Relaxed structures: Fm-3m NbN(100) on P3121 B2O3(10-11)

8 cells of NbN(100) on 2 of B2O3(10-11), with [001] along [1-210]; the film is strained by +2.2% and −1.8% in the plane and +0.2% along its normal. The learned potential PET-MAD placed the film on the substrate, for up to three pairs of terminations. DFT then relaxed up to 6 Å on each side of the interface, with the rest of the substrate held and the rest of the film rigid, and the same atoms of each slab alone.

The interface (60 B, 48 N, 48 Nb and 90 O atoms), relaxed in r2SCAN+rVV10:
246
Lattice="4.3238 0 0 0 18.0125 0 0 0 43.2" pbc="T T F"
O 1.322 3.145 6.622
O 3.484 12.151 6.622
B 0.128 3.649 7.081
B 2.29 12.655 7.081
O 0.069 5.006 7.255
O 2.231 14.012 7.255
O 3.494 2.741 7.436
O 1.332 11.747 7.436
B 2.142 2.589 7.551
B 4.304 11.595 7.551
B 1.015 5.712 7.964
O 0.897 7.061 8.004
B 3.177 14.718 7.964
O 3.059 16.067 8.004
O 2.271 8.993 8.201
O 0.109 17.999 8.201
O 1.623 1.809 8.563
O 2.01 5.031 8.625
O 3.785 10.815 8.563
O 4.172 14.038 8.625
B 1.275 8.172 8.68
B 3.437 17.179 8.68
B 0.466 1.133 8.875
B 2.628 10.139 8.875
B 2.841 5.367 9.662
B 0.679 14.373 9.662
O 0.554 8.559 9.8
O 2.716 17.565 9.8
O 4.094 1.49 10.024
O 3.92 4.572 9.955
O 1.932 10.496 10.024
O 1.758 13.578 9.955
O 2.678 6.59 10.263
O 0.516 15.596 10.263
B 3.026 0.727 10.443
B 0.864 9.733 10.443
B 0.146 4.14 11.125
B 2.308 13.146 11.125
O 1.514 3.989 11.226
O 3.676 12.995 11.226
B 3.358 7.204 11.276
B 1.196 16.211 11.276
O 2.293 1.127 11.535
O 0.131 10.134 11.535
O 2.808 8.376 11.727
O 0.647 17.382 11.727
O 0.103 6.601 11.874
O 2.265 15.608 11.874
B 1.193 0.542 12.144
B 3.355 9.549 12.144
O 3.697 3.741 12.184
O 1.535 12.747 12.184
B 2.334 3.6 12.265
B 0.172 12.606 12.265
B 0.797 6.942 13.009
B 2.959 15.948 13.009
O 0.524 1.184 13.157
O 2.686 10.19 13.157
O 1.838 6.126 13.35
O 4 15.132 13.35
O 1.838 3.176 13.465
O 4 12.182 13.465
O 0.524 8.118 13.658
O 2.686 17.125 13.658
B 0.797 2.36 13.807
B 2.959 11.366 13.807
O 3.697 5.561 14.632
B 2.333 5.702 14.551
O 1.535 14.567 14.632
B 0.172 14.708 14.551
B 1.193 8.76 14.671
B 3.355 17.766 14.671
O 0.103 2.7 14.941
O 2.265 11.707 14.941
O 2.809 0.926 15.111
O 0.647 9.932 15.111
O 2.265 8.158 15.28
O 0.103 17.165 15.28
B 3.355 2.099 15.55
B 1.193 11.105 15.55
O 1.535 5.298 15.589
O 3.697 14.304 15.589
B 0.172 5.157 15.67
B 2.334 14.163 15.67
B 2.959 8.499 16.414
B 0.797 17.505 16.414
O 2.686 2.741 16.563
O 0.524 11.747 16.563
O 4 7.682 16.756
O 1.838 16.689 16.756
O 4 4.733 16.871
O 1.838 13.739 16.871
O 0.524 0.669 17.064
O 2.686 9.675 17.064
B 2.959 3.917 17.212
B 0.797 12.923 17.212
O 1.535 7.118 18.037
B 0.172 7.259 17.956
O 3.697 16.124 18.037
B 2.334 16.265 17.956
B 1.193 1.31 18.077
B 3.355 10.316 18.077
O 2.277 4.265 18.348
O 0.086 13.267 18.331
O 0.665 2.49 18.484
O 2.796 11.487 18.497
O 2.297 0.732 18.682
O 0.113 9.744 18.706
B 3.342 12.668 18.937
B 1.224 3.633 18.953
O 3.669 6.87 19.003
O 1.535 15.867 19.001
B 2.296 6.72 19.096
B 0.166 15.749 19.093
B 3.052 1.05 19.805
B 0.792 10.223 19.791
O 2.647 13.299 19.936
O 0.556 4.235 19.981
O 4.128 0.257 20.15
O 1.683 6.319 20.245
O 1.85 9.483 20.259
O 3.986 15.261 20.262
O 0.44 11.401 20.408
O 2.844 2.261 20.453
B 0.63 5.477 20.526
B 2.893 14.501 20.556
B 0.42 0.373 21.45
B 2.499 9.91 21.397
O 1.834 18.003 21.429
O 4.007 5.771 21.484
B 1.141 11.866 21.511
B 3.566 2.527 21.599
O 2.151 14.861 21.648
O 3.63 9.239 21.779
O 2.135 11.063 22.046
O 0.169 1.657 22.079
O 0.735 13.001 22.126
B 3.103 4.982 22.156
O 3.225 3.651 22.339
B 1.104 14.306 22.325
O 4.007 17.319 22.428
B 2.588 17.374 22.362
O 1.033 7.899 22.554
B 4.043 8.206 22.552
O 1.99 5.625 22.71
B 1.978 6.979 22.879
O 0.392 15.03 23.263
O 3.153 7.544 23.37
O 1.96 16.822 23.424
B 0.549 16.468 23.554
N 0.25 16.794 25.008
N 2.685 10.019 25.345
N 0.466 12.176 25.337
N 2.556 1.048 25.352
N 0.464 3.202 25.37
N 2.555 14.493 25.4
N 2.695 5.518 25.475
N 0.585 7.705 25.477
Nb 0.399 0.971 25.596
Nb 2.626 3.297 25.641
Nb 2.626 12.245 25.637
Nb 0.394 14.348 25.576
Nb 2.462 16.83 25.594
Nb 0.525 5.38 25.692
Nb 2.745 7.84 25.664
Nb 0.522 9.939 25.675
Nb 2.6 0.808 27.609
Nb 0.451 3.366 27.649
Nb 0.481 12.395 27.63
Nb 2.58 14.358 27.625
Nb 0.436 16.833 27.578
N 0.443 1.107 27.672
N 2.612 3.05 27.69
Nb 2.675 5.315 27.695
N 0.511 5.643 27.741
Nb 0.523 7.887 27.683
Nb 2.652 9.846 27.653
N 0.487 10.154 27.714
N 2.644 12.092 27.69
N 0.414 14.625 27.681
N 2.607 16.582 27.728
N 2.679 7.577 27.751
N 2.625 1.118 29.818
N 0.459 3.071 29.842
N 2.639 10.145 29.844
N 0.474 12.122 29.837
N 0.438 16.613 29.776
Nb 0.464 0.817 29.93
Nb 2.62 3.361 29.886
Nb 0.498 5.306 29.92
N 2.658 5.625 29.883
N 0.499 7.586 29.88
Nb 2.663 7.904 29.918
Nb 0.476 9.845 29.902
Nb 2.637 12.406 29.9
Nb 0.432 14.37 29.896
N 2.595 14.643 29.852
Nb 2.594 16.893 29.908
N 0.47 0.961 32.049
Nb 2.632 0.961 32.049
Nb 0.47 3.213 32.049
N 2.632 3.213 32.049
N 0.47 5.464 32.049
Nb 2.632 5.464 32.049
Nb 0.47 7.716 32.049
N 2.632 7.716 32.049
N 0.47 9.967 32.049
Nb 2.632 9.967 32.049
Nb 0.47 12.219 32.049
N 2.632 12.219 32.049
N 0.47 14.47 32.049
Nb 2.632 14.47 32.049
Nb 0.47 16.722 32.049
N 2.632 16.722 32.049
N 2.633 0.972 34.212
N 0.471 3.223 34.212
N 2.633 5.475 34.212
N 0.471 7.726 34.212
N 2.633 9.978 34.212
N 0.471 12.229 34.212
N 2.633 14.481 34.212
N 0.471 16.733 34.212
Nb 0.472 0.971 34.4
Nb 2.634 3.223 34.4
Nb 0.472 5.474 34.4
Nb 2.634 7.726 34.4
Nb 0.472 9.978 34.4
Nb 2.634 12.229 34.4
Nb 0.472 14.481 34.4
Nb 2.634 16.732 34.4
Nb 2.639 0.962 36.32
Nb 0.477 3.213 36.32
Nb 2.639 5.465 36.32
Nb 0.477 7.716 36.32
Nb 2.639 9.968 36.32
Nb 0.477 12.22 36.32
Nb 2.639 14.471 36.32
Nb 0.477 16.723 36.32
N 0.478 0.964 36.597
N 2.64 3.215 36.597
N 0.478 5.467 36.597
N 2.64 7.718 36.597
N 0.478 9.97 36.597
N 2.64 12.222 36.597
N 0.478 14.473 36.597
N 2.64 16.725 36.597

The strained slab of Fm-3m NbN(100) alone (48 N and 48 Nb atoms), relaxed in r2SCAN+rVV10:
96
Lattice="4.3238 0 0 0 18.0125 0 0 0 25.6" pbc="T T F"
N 2.594 1.016 7.152
N 0.432 3.208 7.153
N 2.594 5.519 7.151
N 0.432 7.712 7.152
N 2.595 10.021 7.151
N 0.432 12.214 7.151
N 2.595 14.524 7.152
N 0.432 16.716 7.153
Nb 0.432 0.914 7.453
Nb 2.593 3.308 7.453
Nb 0.432 5.418 7.453
Nb 2.593 7.809 7.452
Nb 0.432 9.922 7.453
Nb 2.593 12.311 7.453
Nb 0.432 14.422 7.453
Nb 2.593 16.816 7.453
Nb 2.591 0.839 9.447
Nb 0.429 3.388 9.446
Nb 2.591 5.343 9.445
Nb 0.428 7.891 9.445
Nb 2.591 9.846 9.445
Nb 0.428 12.394 9.446
Nb 2.59 14.349 9.446
Nb 0.428 16.897 9.446
N 0.428 1.156 9.503
N 2.59 3.072 9.504
N 0.428 5.659 9.502
N 2.59 7.575 9.503
N 0.428 10.162 9.503
N 2.59 12.078 9.504
N 0.428 14.665 9.503
N 2.59 16.581 9.504
N 2.583 1.138 11.644
N 0.418 3.09 11.644
N 2.583 5.641 11.643
N 0.419 7.593 11.644
N 2.582 10.144 11.644
N 0.417 12.096 11.644
N 2.583 14.647 11.644
N 0.418 16.599 11.644
Nb 0.421 0.833 11.698
Nb 2.579 3.395 11.702
Nb 0.42 5.337 11.698
Nb 2.58 7.898 11.702
Nb 0.42 9.84 11.698
Nb 2.578 12.401 11.702
Nb 0.421 14.343 11.698
Nb 2.579 16.904 11.701
N 0.419 0.976 13.842
Nb 2.581 0.976 13.842
Nb 0.419 3.228 13.842
N 2.581 3.228 13.842
N 0.419 5.48 13.842
Nb 2.581 5.48 13.842
Nb 0.419 7.731 13.842
N 2.581 7.731 13.842
N 0.419 9.983 13.842
Nb 2.581 9.983 13.842
Nb 0.419 12.234 13.842
N 2.581 12.234 13.842
N 0.419 14.486 13.842
Nb 2.581 14.486 13.842
Nb 0.419 16.738 13.842
N 2.581 16.738 13.842
N 2.581 0.987 16.005
N 0.419 3.239 16.005
N 2.581 5.49 16.005
N 0.419 7.742 16.005
N 2.581 9.993 16.005
N 0.419 12.245 16.005
N 2.581 14.496 16.005
N 0.419 16.748 16.005
Nb 0.421 0.987 16.193
Nb 2.583 3.239 16.193
Nb 0.421 5.49 16.193
Nb 2.583 7.742 16.193
Nb 0.421 9.993 16.193
Nb 2.583 12.245 16.193
Nb 0.421 14.496 16.193
Nb 2.583 16.748 16.193
Nb 2.587 0.977 18.113
Nb 0.425 3.229 18.113
Nb 2.587 5.48 18.113
Nb 0.425 7.732 18.113
Nb 2.587 9.984 18.113
Nb 0.425 12.235 18.113
Nb 2.587 14.487 18.113
Nb 0.425 16.738 18.113
N 0.427 0.979 18.39
N 2.588 3.231 18.39
N 0.427 5.482 18.39
N 2.588 7.734 18.39
N 0.427 9.986 18.39
N 2.588 12.237 18.39
N 0.427 14.489 18.39
N 2.588 16.74 18.39
